Relaxed surfaces of InCrB2O6 (R-3)

Miller indices refer to the conventional cell with roughly a = 4.8 Å, c = 15.2 Å. A slab's termination, or an adsorbate's site, needn't be the most stable one. Unless it was free, the lattice is the bulk crystal's, which may come from another functional.

A (10-14) slab (8 B, 4 Cr, 4 In and 24 O atoms, net moment 12 μB), relaxed in r2SCAN+U:
40
Lattice="4.7114 0 0 0 7.3688 0 0 0 24.3457" pbc="T T F"
O 4.005 6.618 7.19
O 0.801 2.923 7.351
B 4.635 0.184 7.924
O 1.323 0.27 7.945
O 3.338 3.75 7.946
B 0.022 3.777 8.034
Cr 2.282 2.035 8.126
In 2.39 5.723 8.125
O 3.926 1.056 8.763
O 0.612 4.743 8.877
O 1.739 2.314 9.951
O 3.119 5.967 10.127
In 4.686 1.322 10.764
B 2.371 3.247 10.755
O 3.741 3.283 10.79
Cr 0.021 5.017 10.78
O 0.986 6.768 10.784
B 2.356 6.812 10.894
O 1.616 4.073 11.543
O 2.961 0.381 11.692
O 4.106 5.32 12.653
O 0.739 1.627 12.803
B 0 6.257 13.451
Cr 2.335 0.684 13.566
O 3.326 2.418 13.556
B 4.697 2.454 13.591
In 2.381 4.379 13.582
O 1.37 6.301 13.561
O 3.948 7.102 14.219
O 0.617 3.387 14.395
O 1.743 0.957 15.469
O 3.141 4.644 15.583
Cr 0.073 3.666 16.22
In 4.677 7.346 16.221
B 2.334 1.924 16.312
O 3.729 1.951 16.4
O 1.033 5.431 16.4
B 2.432 5.517 16.422
O 1.555 2.778 16.995
O 3.062 6.451 17.156

A (01-12) slab (6 B, 3 Cr, 3 In and 18 O atoms, net moment 9 μB), relaxed in r2SCAN+U:
30
Lattice="4.7114 0 0 0 5.6658 0 0 0 24.9964" pbc="T T F"
O 1.149 4.652 7.402
B 4.57 4.671 7.726
O 3.722 0.134 7.908
O 3.848 3.521 8.083
In 4.632 1.738 8.93
Cr 2.364 4.568 8.877
O 1.695 2.767 9.595
O 0.88 5.615 9.815
O 3.402 5.009 10.606
B 2.311 2.252 10.731
B 0.057 4.983 10.718
O 3.687 2.22 10.791
O 1.587 1.711 11.758
O 0.649 4.355 11.792
Cr 0 2.622 12.498
In 2.356 5.455 12.498
O 4.062 0.889 13.204
O 3.124 3.534 13.239
O 1.024 3.024 14.205
B 4.655 0.261 14.278
B 2.4 2.992 14.266
O 1.309 0.235 14.391
O 3.831 5.295 15.182
O 3.017 2.477 15.401
Cr 2.348 0.676 16.12
In 0.079 3.507 16.067
O 0.864 1.723 16.914
O 0.99 5.11 17.088
B 0.141 0.574 17.27
O 3.563 0.592 17.595
